Relaxed structures from a DFT study of the reaction O-H* + (O)2Hf(NEtMe)2* → (O)3Hf(NEtMe)* + HNEtMe (later ligand exchange; following O-H* + Hf(NEtMe)4 → O-Hf(NEtMe)3* + HNEtMe and then O-H* + O-Hf(NEtMe)3* → (O)2Hf(NEtMe)2* + HNEtMe; the grafted Hf is bonded to two O of the surface) on amorphous SiO2 with 4.1 OH per nm²

They can include metastable forms and reference structures, such as a clean host or a free molecule. Learned potentials proposed many of the starting structures, and made any amorphous part.

A slab (C9H35HfN3O60Si29), relaxed in r2SCAN+rVV10 with the first 34 atoms held:
137
Lattice="12.0481 0 0 -0.1842 12.0409 0 0 0 27.5" pbc="T T F"
H 6.495 8.504 6
H 1.397 2.37 6.221
H 5.891 4.253 6.189
H 11.44 11.547 6.236
O 0.269 11.59 6.618
O 0.771 2.226 6.933
O 8.161 3.645 7.092
H 10.634 4.226 7.212
Si 6.606 3.958 7.436
Si 6.571 8.685 7.449
Si 0.771 0.764 7.654
O 7.192 10.182 7.744
H 2.94 4.14 7.884
Si 9.444 3.98 8.027
O 5.941 2.668 8.148
O 7.549 7.546 8.092
O 5.076 8.57 8.086
O 2.237 0.405 8.21
O 6.488 5.182 8.481
O 9.145 0.083 8.704
O 11.695 0.874 8.784
O 9.067 5.368 8.81
O 3.884 10.753 8.875
O 9.703 2.679 8.951
Si 7.654 6.183 8.968
Si 7.948 10.878 9
Si 3.326 0.06 9.346
Si 10.2 1.178 9.301
Si 4.285 9.267 9.312
O 8.806 9.659 9.647
O 2.968 8.441 9.835
O 6.863 11.426 10.101
O 5.329 9.28 10.562
O 2.308 11.819 10.685
Si 3.018 4.293 9.327
O 3.015 5.888 9.461
O 4.471 1.163 9.66
Si 5.366 2.512 9.669
O 4.384 3.744 9.991
O 1.804 3.581 10.133
O 7.32 6.418 10.536
Si 2.848 7.02 10.568
O 6.529 2.611 10.808
O 10.346 1.095 10.903
Si 9.196 9.471 11.215
O 1.396 6.793 11.259
O 11.721 3.282 11.529
O 10.678 9.998 11.502
Si 1.287 3.311 11.646
O 4.128 7.028 11.578
O 8.999 7.957 11.715
Si 7.106 11.487 11.705
O 9.036 3.18 11.771
Si 10.448 2.367 11.913
Si 4.959 8.399 11.91
Si 7.607 2.431 12.011
Si 7.656 7.078 11.966
Si 2.003 0.282 12.139
O 7.961 0.856 12.058
O 8.17 10.352 12.101
O 1.939 1.918 12.207
O 0.328 11.787 12.377
O 6.402 7.985 12.496
O 1.69 4.58 12.608
Si 1.168 6.127 12.726
O 5.859 11.314 12.722
O 3.968 9.26 12.847
Si 11.402 10.591 12.821
O 7.949 6.042 13.167
O 11.71 6.138 13.331
O 2.762 11.629 13.269
O 10.73 1.854 13.408
O 0.201 9.334 13.388
O 7.12 2.768 13.516
O 1.957 7.187 13.689
O 10.319 11.253 13.852
Si 3.369 10.28 13.953
H 2.842 3.364 14.323
Si 1.162 8.459 14.358
Si 5.961 11.265 14.372
Si 10.331 0.721 14.498
H 8.021 10.385 14.485
Si 8.278 6.425 14.724
O 9.737 7.149 14.761
O 6.257 0.714 14.942
O 8.791 1.052 14.882
Si 7.376 1.876 14.878
Si 11.23 6.549 14.852
O 2.281 9.497 14.877
O 7.138 10.246 14.852
O 4.574 10.68 14.936
H 3.868 5.333 15.107
H 7.034 8.268 15.149
H 1.563 2.571 15.241
C 2.52 3.106 15.334
O 7.142 7.337 15.398
O 0.167 7.739 15.423
O 8.419 5.057 15.604
O 11.326 0.741 15.749
H 3.251 2.397 15.75
O 11.28 5.273 15.834
H 9.336 4.899 15.887
H 7.496 3.716 16.068
C 3.632 5.069 16.149
O 7.176 2.798 16.17
N 2.395 4.301 16.167
H 11.557 1.523 16.313
H 4.461 4.433 16.495
H 2.753 6.981 16.65
H 4.5 6.887 16.89
C 3.567 6.331 16.984
H 9.573 3.044 17.09
Hf 0.59 4.395 17.051
H 2.094 1.722 17.54
N 0.125 2.481 17.712
H 0.435 7.388 17.753
H 0.86 0.497 17.859
H 3.402 6.1 18.038
C 1.169 1.526 18.082
C 9.856 3.207 18.132
H 10.137 4.258 18.274
H 10.635 1.225 18.404
C 10.975 2.263 18.526
H 8.961 3.034 18.729
N 0.723 5.532 18.697
C 0.578 6.976 18.752
H 1.39 1.581 19.157
H 1.477 7.443 19.178
H 11.767 7.283 19.361
H 11.222 2.385 19.593
H 1.302 3.874 19.823
C 1.066 4.933 19.981
H 1.988 5.398 20.364
H 11.086 4.606 20.671
C -0.031 5.043 21.036
H 11.82 6.082 21.304
H 0.263 4.516 21.947

A slab (C6H26HfN2O60Si29), relaxed in r2SCAN+rVV10 with the first 34 atoms held:
124
Lattice="12.0481 0 0 -0.1842 12.0409 0 0 0 27.5" pbc="T T F"
H 6.495 8.504 6
H 1.397 2.37 6.221
H 5.891 4.253 6.189
H 11.44 11.547 6.236
O 0.269 11.59 6.618
O 0.771 2.226 6.933
O 8.161 3.645 7.092
H 10.634 4.226 7.212
Si 6.606 3.958 7.436
Si 6.571 8.685 7.449
Si 0.771 0.764 7.654
O 7.192 10.182 7.744
H 2.94 4.14 7.884
Si 9.444 3.98 8.027
O 5.941 2.668 8.148
O 7.549 7.546 8.092
O 5.076 8.57 8.086
O 2.237 0.405 8.21
O 6.488 5.182 8.481
O 9.145 0.083 8.704
O 11.695 0.874 8.784
O 9.067 5.368 8.81
O 3.884 10.753 8.875
O 9.703 2.679 8.951
Si 7.654 6.183 8.968
Si 7.948 10.878 9
Si 3.326 0.06 9.346
Si 10.2 1.178 9.301
Si 4.285 9.267 9.312
O 8.806 9.659 9.647
O 2.968 8.441 9.835
O 6.863 11.426 10.101
O 5.329 9.28 10.562
O 2.308 11.819 10.685
Si 3.02 4.29 9.319
O 3.022 5.886 9.433
O 4.466 1.165 9.656
Si 5.358 2.514 9.664
O 4.387 3.752 9.987
O 1.814 3.557 10.115
O 7.326 6.416 10.536
Si 2.846 7.01 10.546
O 6.507 2.607 10.811
O 10.329 1.101 10.901
O 1.379 6.77 11.199
Si 9.174 9.494 11.238
O 11.713 3.294 11.464
Si 1.28 3.295 11.623
O 4.123 7.013 11.56
O 10.62 10.056 11.636
O 8.998 3.208 11.71
O 8.994 7.972 11.716
Si 7.077 11.5 11.708
Si 10.418 2.414 11.853
Si 4.955 8.383 11.903
Si 7.588 2.443 12.006
Si 7.661 7.078 11.966
Si 1.994 0.262 12.143
O 7.938 0.867 12.069
O 8.127 10.356 12.114
O 1.911 1.901 12.207
O 0.327 11.762 12.405
O 6.395 7.968 12.493
O 1.683 4.568 12.575
Si 1.145 6.114 12.666
O 5.819 11.325 12.71
O 3.967 9.229 12.852
Si 11.375 10.632 12.95
O 7.971 6.045 13.163
O 11.691 6.097 13.27
O 2.744 11.582 13.264
O 10.669 1.953 13.361
O 7.115 2.799 13.514
O 1.922 7.194 13.613
O 0.088 9.336 13.558
Si 3.343 10.232 13.957
O 10.421 11.404 14.046
H 3.514 4.588 14.101
Si 1.117 8.393 14.398
Si 5.918 11.278 14.361
Si 10.33 0.914 14.554
H 8.01 10.509 14.599
H 3.308 1.927 14.736
Si 8.282 6.406 14.728
Si 11.264 6.364 14.843
O 9.786 7.01 14.831
O 6.213 0.734 14.91
O 8.755 1.094 14.896
Si 7.329 1.899 14.878
O 2.263 9.433 14.877
O 7.108 10.282 14.856
O 4.544 10.669 14.933
C 3.895 4.564 15.121
H 7.084 8.304 15.114
H 4.667 3.796 15.185
H 4.368 5.524 15.338
O 7.189 7.378 15.38
O 0.214 7.533 15.447
H 2.079 1.031 15.636
O 8.307 5.026 15.603
O 11.304 4.966 15.647
C 2.741 1.9 15.672
O 11.249 1.428 15.766
N 1.965 3.113 15.871
H 9.21 4.798 15.868
H 7.377 3.722 16.095
C 2.783 4.305 16.133
O 7.087 2.792 16.182
H 2.116 5.177 16.177
Hf 0.019 3.184 16.283
H 3.46 1.747 16.488
H 3.24 4.217 17.13
H 9.574 2.807 17.408
H 9.774 4.534 17.862
C 9.704 3.512 18.241
N 0.096 3.156 18.297
H 2.163 2.863 18.539
H 8.784 3.442 18.82
C 1.257 2.94 19.139
C 10.921 3.175 19.085
H 10.777 2.198 19.572
H 1.157 2.011 19.717
H 1.389 3.76 19.857
H 11.014 3.915 19.894

A slab (C6H26HfN2O60Si29), relaxed in r2SCAN+rVV10 with the first 34 atoms held:
124
Lattice="12.0481 0 0 -0.1842 12.0409 0 0 0 27.5" pbc="T T F"
H 6.495 8.504 6
H 1.397 2.37 6.221
H 5.891 4.253 6.189
H 11.44 11.547 6.236
O 0.269 11.59 6.618
O 0.771 2.226 6.933
O 8.161 3.645 7.092
H 10.634 4.226 7.212
Si 6.606 3.958 7.436
Si 6.571 8.685 7.449
Si 0.771 0.764 7.654
O 7.192 10.182 7.744
H 2.94 4.14 7.884
Si 9.444 3.98 8.027
O 5.941 2.668 8.148
O 7.549 7.546 8.092
O 5.076 8.57 8.086
O 2.237 0.405 8.21
O 6.488 5.182 8.481
O 9.145 0.083 8.704
O 11.695 0.874 8.784
O 9.067 5.368 8.81
O 3.884 10.753 8.875
O 9.703 2.679 8.951
Si 7.654 6.183 8.968
Si 7.948 10.878 9
Si 3.326 0.06 9.346
Si 10.2 1.178 9.301
Si 4.285 9.267 9.312
O 8.806 9.659 9.647
O 2.968 8.441 9.835
O 6.863 11.426 10.101
O 5.329 9.28 10.562
O 2.308 11.819 10.685
Si 3.025 4.295 9.318
O 3.04 5.892 9.42
O 4.466 1.165 9.657
Si 5.359 2.514 9.664
O 4.389 3.751 9.988
O 1.818 3.582 10.131
O 7.329 6.418 10.536
Si 2.855 7.007 10.541
O 6.512 2.607 10.805
O 10.336 1.109 10.902
O 1.393 6.744 11.198
Si 9.171 9.498 11.24
O 11.724 3.301 11.482
Si 1.293 3.303 11.639
O 4.131 7.011 11.557
O 10.61 10.075 11.644
O 9.001 3.212 11.712
O 8.998 7.975 11.718
Si 7.074 11.503 11.708
Si 10.424 2.421 11.857
Si 4.96 8.381 11.902
Si 7.59 2.445 12.003
Si 7.665 7.08 11.964
Si 1.993 0.262 12.14
O 7.941 0.868 12.066
O 8.118 10.355 12.116
O 1.924 1.901 12.204
O 0.322 11.779 12.409
O 6.401 7.97 12.492
O 1.707 4.561 12.611
Si 1.159 6.106 12.675
O 5.814 11.332 12.708
O 3.973 9.22 12.859
Si 11.367 10.652 12.956
O 7.971 6.043 13.159
O 2.742 11.566 13.249
O 11.701 6.085 13.271
O 10.667 1.961 13.366
O 7.104 2.804 13.505
O 1.917 7.209 13.609
O 0.083 9.354 13.557
Si 3.342 10.225 13.956
O 10.422 11.424 14.061
Si 1.108 8.404 14.393
Si 5.91 11.285 14.359
Si 10.312 0.933 14.563
H 3.091 1.722 14.608
H 8.001 10.515 14.589
Si 8.281 6.401 14.724
Si 11.263 6.362 14.839
O 9.784 7.003 14.823
O 6.194 0.743 14.907
O 8.734 1.103 14.89
Si 7.309 1.909 14.874
H 3.447 4.127 14.925
O 2.258 9.436 14.879
O 7.102 10.293 14.857
O 4.538 10.672 14.933
H 7.078 8.298 15.106
H 1.71 0.936 15.396
O 7.19 7.375 15.379
O 0.197 7.546 15.438
C 2.507 1.67 15.532
O 8.307 5.023 15.601
O 11.309 4.968 15.655
O 11.205 1.463 15.788
N 1.966 2.982 15.868
C 3.043 3.965 15.935
H 9.209 4.792 15.865
H 1.809 5.749 15.972
H 7.367 3.728 16.093
O 7.064 2.803 16.177
H 3.178 1.305 16.321
Hf 0.029 3.191 16.308
H 3.866 3.538 16.526
C 2.612 5.284 16.543
H 3.446 5.988 16.551
H 9.577 2.824 17.441
H 2.267 5.157 17.572
H 9.791 4.554 17.871
N 0.104 3.166 18.322
C 9.714 3.538 18.264
H 2.17 2.879 18.566
H 8.795 3.484 18.848
C 10.929 3.202 19.11
C 1.264 2.951 19.167
H 10.779 2.232 19.608
H 1.166 2.021 19.745
H 1.39 3.771 19.887
H 11.027 3.95 19.911

A slab (C6H26HfN2O60Si29), relaxed in r2SCAN+rVV10 with the first 34 atoms held:
124
Lattice="12.0481 0 0 -0.1842 12.0409 0 0 0 27.5" pbc="T T F"
H 6.495 8.504 6
H 1.397 2.37 6.221
H 5.891 4.253 6.189
H 11.44 11.547 6.236
O 0.269 11.59 6.618
O 0.771 2.226 6.933
O 8.161 3.645 7.092
H 10.634 4.226 7.212
Si 6.606 3.958 7.436
Si 6.571 8.685 7.449
Si 0.771 0.764 7.654
O 7.192 10.182 7.744
H 2.94 4.14 7.884
Si 9.444 3.98 8.027
O 5.941 2.668 8.148
O 7.549 7.546 8.092
O 5.076 8.57 8.086
O 2.237 0.405 8.21
O 6.488 5.182 8.481
O 9.145 0.083 8.704
O 11.695 0.874 8.784
O 9.067 5.368 8.81
O 3.884 10.753 8.875
O 9.703 2.679 8.951
Si 7.654 6.183 8.968
Si 7.948 10.878 9
Si 3.326 0.06 9.346
Si 10.2 1.178 9.301
Si 4.285 9.267 9.312
O 8.806 9.659 9.647
O 2.968 8.441 9.835
O 6.863 11.426 10.101
O 5.329 9.28 10.562
O 2.308 11.819 10.685
Si 3.021 4.29 9.319
O 3.025 5.887 9.43
O 4.466 1.165 9.656
Si 5.358 2.514 9.664
O 4.386 3.751 9.988
O 1.815 3.559 10.117
O 7.328 6.415 10.537
Si 2.847 7.009 10.544
O 6.509 2.609 10.808
O 10.334 1.104 10.901
O 1.382 6.762 11.199
Si 9.174 9.495 11.238
O 11.719 3.296 11.478
Si 1.288 3.296 11.627
O 4.124 7.013 11.559
O 10.619 10.058 11.637
O 9.001 3.21 11.707
O 8.995 7.972 11.716
Si 7.078 11.501 11.708
Si 10.421 2.416 11.856
Si 4.956 8.383 11.902
Si 7.591 2.445 12.002
Si 7.662 7.079 11.966
Si 1.994 0.26 12.143
O 7.94 0.869 12.065
O 8.126 10.357 12.113
O 1.917 1.9 12.208
O 0.328 11.762 12.41
O 6.396 7.969 12.491
O 1.703 4.565 12.58
Si 1.157 6.108 12.67
O 5.82 11.33 12.712
O 3.969 9.229 12.852
Si 11.373 10.633 12.952
O 7.971 6.05 13.168
O 11.705 6.079 13.281
O 2.746 11.581 13.262
O 10.661 1.952 13.365
O 7.117 2.804 13.508
O 1.926 7.201 13.608
O 0.084 9.336 13.561
Si 3.345 10.232 13.957
O 10.42 11.403 14.049
Si 1.119 8.394 14.397
Si 5.914 11.288 14.362
Si 10.319 0.912 14.556
H 3.216 4.26 14.624
H 3.209 1.857 14.709
Si 8.284 6.424 14.73
H 8.015 10.562 14.651
Si 11.268 6.362 14.848
O 9.793 7.015 14.825
O 6.197 0.748 14.908
O 8.74 1.08 14.887
Si 7.323 1.903 14.872
O 2.263 9.436 14.877
O 7.111 10.304 14.865
O 4.544 10.67 14.933
H 7.103 8.339 15.105
O 7.2 7.413 15.373
O 0.221 7.53 15.448
C 2.743 4.314 15.613
O 8.294 5.054 15.621
H 2.083 5.19 15.595
H 1.987 1.019 15.681
C 2.666 1.875 15.661
O 11.293 4.971 15.667
O 11.221 1.427 15.778
N 1.919 3.117 15.803
H 9.193 4.826 15.9
H 7.377 3.734 16.083
O 7.098 2.802 16.176
Hf -0.006 3.186 16.297
H 4.386 5.428 16.441
H 3.399 1.736 16.463
H 4.518 3.696 16.716
C 3.813 4.528 16.677
H 9.576 2.816 17.397
H 3.367 4.658 17.664
H 9.782 4.527 17.908
N 0.099 3.122 18.307
C 9.707 3.493 18.253
H 2.162 2.816 18.549
H 8.784 3.406 18.826
C 1.256 2.883 19.149
C 10.919 3.123 19.091
H 10.766 2.132 19.545
H 1.149 1.944 19.71
H 1.389 3.689 19.883
H 11.011 3.836 19.923

A slab (C6H26HfN2O60Si29), relaxed in r2SCAN+rVV10 with the first 34 atoms held:
124
Lattice="12.0481 0 0 -0.1842 12.0409 0 0 0 27.5" pbc="T T F"
H 6.495 8.504 6
H 1.397 2.37 6.221
H 5.891 4.253 6.189
H 11.44 11.547 6.236
O 0.269 11.59 6.618
O 0.771 2.226 6.933
O 8.161 3.645 7.092
H 10.634 4.226 7.212
Si 6.606 3.958 7.436
Si 6.571 8.685 7.449
Si 0.771 0.764 7.654
O 7.192 10.182 7.744
H 2.94 4.14 7.884
Si 9.444 3.98 8.027
O 5.941 2.668 8.148
O 7.549 7.546 8.092
O 5.076 8.57 8.086
O 2.237 0.405 8.21
O 6.488 5.182 8.481
O 9.145 0.083 8.704
O 11.695 0.874 8.784
O 9.067 5.368 8.81
O 3.884 10.753 8.875
O 9.703 2.679 8.951
Si 7.654 6.183 8.968
Si 7.948 10.878 9
Si 3.326 0.06 9.346
Si 10.2 1.178 9.301
Si 4.285 9.267 9.312
O 8.806 9.659 9.647
O 2.968 8.441 9.835
O 6.863 11.426 10.101
O 5.329 9.28 10.562
O 2.308 11.819 10.685
Si 3.021 4.291 9.319
O 3.028 5.889 9.427
O 4.466 1.165 9.657
Si 5.358 2.514 9.663
O 4.386 3.751 9.988
O 1.815 3.569 10.126
O 7.324 6.418 10.535
Si 2.851 7.008 10.544
O 6.514 2.611 10.802
O 10.338 1.106 10.902
O 1.39 6.755 11.206
Si 9.176 9.494 11.238
O 11.723 3.298 11.49
Si 1.292 3.298 11.637
O 4.13 7.011 11.557
O 10.622 10.058 11.637
O 9.006 3.209 11.715
O 8.995 7.972 11.714
Si 7.08 11.501 11.707
Si 10.426 2.414 11.863
Si 4.956 8.383 11.901
Si 7.592 2.445 11.999
Si 7.659 7.082 11.963
Si 1.998 0.259 12.145
O 7.942 0.869 12.061
O 8.13 10.359 12.114
O 1.92 1.898 12.207
O 0.332 11.76 12.416
O 6.397 7.976 12.491
O 1.711 4.562 12.597
Si 1.161 6.105 12.678
O 5.822 11.327 12.708
O 3.962 9.226 12.848
Si 11.375 10.63 12.953
O 7.959 6.049 13.162
O 11.704 6.084 13.274
O 2.752 11.581 13.264
O 10.667 1.946 13.372
O 7.107 2.802 13.501
O 1.928 7.197 13.619
O 0.085 9.332 13.561
Si 3.344 10.227 13.956
O 10.418 11.399 14.051
Si 1.117 8.392 14.401
Si 5.918 11.284 14.358
Si 10.308 0.905 14.558
H 8.019 10.547 14.626
H 3.224 2.077 14.668
Si 8.275 6.432 14.722
Si 11.244 6.376 14.832
O 9.777 7.047 14.794
O 6.19 0.746 14.904
O 8.727 1.075 14.874
Si 7.314 1.904 14.866
H 3.156 4.501 14.875
O 2.262 9.434 14.879
O 7.117 10.304 14.863
O 4.552 10.656 14.929
H 7.088 8.336 15.11
H 1.877 1.132 15.295
O 7.184 7.409 15.371
O 0.209 7.527 15.446
C 2.588 1.925 15.551
O 11.222 4.983 15.649
O 8.314 5.063 15.614
O 11.188 1.421 15.798
N 1.828 3.149 15.806
C 2.649 4.352 15.836
H 9.231 4.837 15.837
H 2.034 5.237 16.03
H 7.399 3.735 16.074
O 7.096 2.809 16.166
Hf 11.96 3.201 16.312
H 3.937 0.533 16.495
H 3.413 4.311 16.619
C 3.437 1.471 16.733
H 4.215 2.196 16.978
H 9.588 2.481 17.487
H 2.81 1.315 17.613
H 9.508 4.237 17.843
C 9.61 3.24 18.278
N 0.028 3.292 18.322
H 2.104 3.522 18.549
H 8.714 3.062 18.872
C 10.869 3.152 19.124
C 1.209 3.405 19.158
H 10.887 2.196 19.669
H 1.341 2.512 19.785
H 1.133 4.27 19.83
H 10.843 3.944 19.887

A slab (C3H17HfNO60Si29), relaxed in r2SCAN+rVV10 with the first 34 atoms held:
111
Lattice="12.0481 0 0 -0.1842 12.0409 0 0 0 27.5" pbc="T T F"
H 6.495 8.504 6
H 1.397 2.37 6.221
H 5.891 4.253 6.189
H 11.44 11.547 6.236
O 0.269 11.59 6.618
O 0.771 2.226 6.933
O 8.161 3.645 7.092
H 10.634 4.226 7.212
Si 6.606 3.958 7.436
Si 6.571 8.685 7.449
Si 0.771 0.764 7.654
O 7.192 10.182 7.744
H 2.94 4.14 7.884
Si 9.444 3.98 8.027
O 5.941 2.668 8.148
O 7.549 7.546 8.092
O 5.076 8.57 8.086
O 2.237 0.405 8.21
O 6.488 5.182 8.481
O 9.145 0.083 8.704
O 11.695 0.874 8.784
O 9.067 5.368 8.81
O 3.884 10.753 8.875
O 9.703 2.679 8.951
Si 7.654 6.183 8.968
Si 7.948 10.878 9
Si 3.326 0.06 9.346
Si 10.2 1.178 9.301
Si 4.285 9.267 9.312
O 8.806 9.659 9.647
O 2.968 8.441 9.835
O 6.863 11.426 10.101
O 5.329 9.28 10.562
O 2.308 11.819 10.685
Si 3.006 4.294 9.319
O 3.022 5.891 9.44
O 4.47 1.166 9.661
Si 5.351 2.524 9.66
O 4.371 3.752 9.983
O 1.802 3.566 10.122
O 7.32 6.405 10.539
Si 2.845 7.014 10.554
O 6.507 2.676 10.792
O 10.368 1.114 10.895
O 1.389 6.763 11.222
Si 9.147 9.502 11.253
O 11.725 3.313 11.511
Si 1.294 3.296 11.64
O 4.115 7.034 11.578
O 9.027 3.232 11.73
O 8.979 7.972 11.715
O 10.577 10.062 11.704
Si 7.075 11.53 11.711
O 7.988 0.897 11.895
Si 10.438 2.411 11.862
Si 4.954 8.397 11.912
Si 7.607 2.453 11.954
Si 7.648 7.08 11.961
Si 1.987 0.259 12.136
O 8.079 10.349 12.124
O 1.911 1.893 12.208
O 0.326 11.731 12.338
O 6.39 7.968 12.496
O 1.728 4.553 12.597
Si 1.175 6.089 12.686
O 5.855 11.48 12.784
O 4.011 9.273 12.88
Si 11.437 10.596 12.968
O 7.952 6.058 13.179
O 11.709 6.083 13.263
O 2.705 11.579 13.278
O 10.669 1.896 13.357
O 7.123 2.709 13.482
O 0.16 9.279 13.508
O 1.963 7.149 13.643
Si 3.332 10.25 13.981
O 10.65 11.375 14.183
Si 1.15 8.348 14.409
Si 5.885 11.372 14.44
O 8.655 0.66 14.489
Si 10.274 0.839 14.519
Si 8.287 6.497 14.716
Si 7.486 1.774 14.794
Si 11.229 6.36 14.815
O 9.782 7.092 14.781
H 7.928 10.616 14.774
O 2.282 9.403 14.896
O 7.026 10.312 14.93
O 4.495 10.764 14.962
O 6.211 0.815 15.08
H 7.074 8.388 15.144
O 0.209 7.494 15.44
O 7.2 7.456 15.387
O 11.106 4.949 15.582
O 8.361 5.117 15.63
H 7.596 4.517 15.658
O 10.666 1.661 15.852
O 8.004 2.712 15.97
Hf 9.902 3.492 16.269
H 9.801 6.346 17.94
H 11.524 5.933 17.982
H 9.339 1.589 18.18
N 9.969 3.608 18.248
C 10.614 5.992 18.579
C 9.568 2.369 18.909
C 10.273 4.655 19.21
H 10.77 6.738 19.358
H 8.673 2.525 19.524
H 10.373 1.993 19.553
H 11.106 4.325 19.847
H 9.405 4.774 19.874

A slab (C3H17HfNO60Si29), relaxed in r2SCAN+rVV10 with the first 34 atoms held:
111
Lattice="12.0481 0 0 -0.1842 12.0409 0 0 0 27.5" pbc="T T F"
H 6.495 8.504 6
H 1.397 2.37 6.221
H 5.891 4.253 6.189
H 11.44 11.547 6.236
O 0.269 11.59 6.618
O 0.771 2.226 6.933
O 8.161 3.645 7.092
H 10.634 4.226 7.212
Si 6.606 3.958 7.436
Si 6.571 8.685 7.449
Si 0.771 0.764 7.654
O 7.192 10.182 7.744
H 2.94 4.14 7.884
Si 9.444 3.98 8.027
O 5.941 2.668 8.148
O 7.549 7.546 8.092
O 5.076 8.57 8.086
O 2.237 0.405 8.21
O 6.488 5.182 8.481
O 9.145 0.083 8.704
O 11.695 0.874 8.784
O 9.067 5.368 8.81
O 3.884 10.753 8.875
O 9.703 2.679 8.951
Si 7.654 6.183 8.968
Si 7.948 10.878 9
Si 3.326 0.06 9.346
Si 10.2 1.178 9.301
Si 4.285 9.267 9.312
O 8.806 9.659 9.647
O 2.968 8.441 9.835
O 6.863 11.426 10.101
O 5.329 9.28 10.562
O 2.308 11.819 10.685
Si 3.004 4.294 9.32
O 3.016 5.891 9.443
O 4.47 1.166 9.661
Si 5.351 2.525 9.66
O 4.37 3.753 9.982
O 1.8 3.565 10.123
O 7.32 6.407 10.538
Si 2.844 7.015 10.557
O 6.506 2.679 10.795
O 10.369 1.114 10.895
O 1.39 6.766 11.231
Si 9.151 9.503 11.251
O 11.726 3.311 11.518
Si 1.296 3.296 11.642
O 4.116 7.034 11.578
O 9.027 3.232 11.733
O 8.98 7.973 11.714
O 10.584 10.059 11.695
Si 7.078 11.53 11.711
O 7.988 0.898 11.892
Si 10.438 2.409 11.865
Si 4.955 8.398 11.912
Si 7.607 2.454 11.955
Si 7.65 7.082 11.959
Si 1.99 0.26 12.137
O 8.087 10.352 12.124
O 1.915 1.894 12.209
O 0.328 11.734 12.34
O 6.392 7.971 12.495
O 1.732 4.553 12.599
Si 1.179 6.088 12.694
O 5.86 11.476 12.786
O 4.011 9.273 12.88
Si 11.441 10.592 12.96
O 7.955 6.058 13.175
O 11.715 6.077 13.277
O 2.71 11.581 13.278
O 10.665 1.893 13.362
O 7.124 2.705 13.485
O 0.17 9.277 13.497
O 1.967 7.146 13.653
Si 3.335 10.252 13.98
O 10.646 11.363 14.174
Si 1.155 8.352 14.409
Si 5.89 11.368 14.442
O 8.653 0.652 14.484
Si 10.273 0.826 14.519
Si 8.291 6.495 14.712
Si 7.488 1.767 14.795
Si 11.234 6.368 14.826
O 9.784 7.094 14.779
H 7.931 10.604 14.772
O 2.285 9.408 14.897
O 7.028 10.304 14.931
O 4.499 10.761 14.963
O 6.212 0.81 15.083
H 7.072 8.381 15.145
O 7.2 7.449 15.386
O 0.21 7.509 15.444
H 7.599 4.515 15.65
O 11.117 4.968 15.614
O 8.368 5.11 15.615
O 10.668 1.637 15.854
O 8.011 2.703 15.972
Hf 9.912 3.482 16.24
N 10.031 3.664 18.203
H 11.218 5.373 18.279
H 9.131 1.774 18.423
H 8.879 6.134 18.708
C 10.568 4.802 18.946
C 9.495 2.599 19.04
C 9.49 5.719 19.512
H 10.272 2.202 19.704
H 8.655 2.942 19.652
H 11.204 4.422 19.756
H 9.945 6.547 20.059
H 8.831 5.187 20.2

A slab (C3H17HfNO60Si29), relaxed in r2SCAN+rVV10 with the first 34 atoms held:
111
Lattice="12.0481 0 0 -0.1842 12.0409 0 0 0 27.5" pbc="T T F"
H 6.495 8.504 6
H 1.397 2.37 6.221
H 5.891 4.253 6.189
H 11.44 11.547 6.236
O 0.269 11.59 6.618
O 0.771 2.226 6.933
O 8.161 3.645 7.092
H 10.634 4.226 7.212
Si 6.606 3.958 7.436
Si 6.571 8.685 7.449
Si 0.771 0.764 7.654
O 7.192 10.182 7.744
H 2.94 4.14 7.884
Si 9.444 3.98 8.027
O 5.941 2.668 8.148
O 7.549 7.546 8.092
O 5.076 8.57 8.086
O 2.237 0.405 8.21
O 6.488 5.182 8.481
O 9.145 0.083 8.704
O 11.695 0.874 8.784
O 9.067 5.368 8.81
O 3.884 10.753 8.875
O 9.703 2.679 8.951
Si 7.654 6.183 8.968
Si 7.948 10.878 9
Si 3.326 0.06 9.346
Si 10.2 1.178 9.301
Si 4.285 9.267 9.312
O 8.806 9.659 9.647
O 2.968 8.441 9.835
O 6.863 11.426 10.101
O 5.329 9.28 10.562
O 2.308 11.819 10.685
Si 3.004 4.295 9.32
O 3.013 5.891 9.445
O 4.469 1.167 9.661
Si 5.351 2.526 9.661
O 4.37 3.754 9.982
O 1.801 3.564 10.123
O 7.32 6.407 10.538
Si 2.843 7.016 10.559
O 6.506 2.679 10.796
O 10.368 1.114 10.895
O 1.39 6.767 11.235
Si 9.151 9.503 11.251
O 11.726 3.312 11.516
Si 1.296 3.296 11.641
O 4.116 7.034 11.578
O 9.027 3.232 11.731
O 8.981 7.973 11.713
O 10.584 10.059 11.695
Si 7.078 11.53 11.711
O 7.987 0.898 11.893
Si 10.438 2.41 11.863
Si 4.955 8.398 11.912
Si 7.607 2.454 11.956
Si 7.65 7.082 11.959
Si 1.99 0.26 12.137
O 8.087 10.352 12.123
O 1.914 1.894 12.209
O 0.329 11.733 12.339
O 6.393 7.97 12.494
O 1.732 4.552 12.599
Si 1.179 6.087 12.698
O 5.86 11.476 12.786
O 4.01 9.273 12.88
Si 11.442 10.592 12.96
O 7.957 6.057 13.174
O 11.717 6.072 13.286
O 2.711 11.581 13.277
O 10.667 1.893 13.359
O 7.126 2.706 13.487
O 0.17 9.277 13.497
O 1.967 7.146 13.656
Si 3.336 10.252 13.98
O 10.647 11.364 14.174
Si 1.155 8.353 14.411
Si 5.891 11.367 14.441
O 8.655 0.653 14.486
Si 10.274 0.828 14.517
Si 8.292 6.495 14.712
Si 7.489 1.767 14.796
Si 11.235 6.369 14.834
O 9.784 7.094 14.78
H 7.933 10.607 14.772
O 2.285 9.409 14.897
O 7.031 10.304 14.93
O 4.5 10.76 14.963
O 6.213 0.81 15.081
H 7.078 8.383 15.149
O 7.198 7.447 15.382
O 0.21 7.512 15.447
H 7.598 4.516 15.647
O 11.116 4.974 15.63
O 8.369 5.108 15.614
O 10.672 1.642 15.85
O 8.009 2.702 15.976
Hf 9.911 3.481 16.246
N 10.011 3.621 18.212
H 9.376 1.634 18.312
H 10.959 5.484 18.37
C 9.505 2.487 18.988
H 7.418 3.037 18.966
C 10.519 4.721 19.013
H 9.73 5.196 19.605
H 10.273 2.187 19.714
C 8.186 2.769 19.693
H 11.295 4.369 19.703
H 7.849 1.884 20.236
H 8.28 3.583 20.413
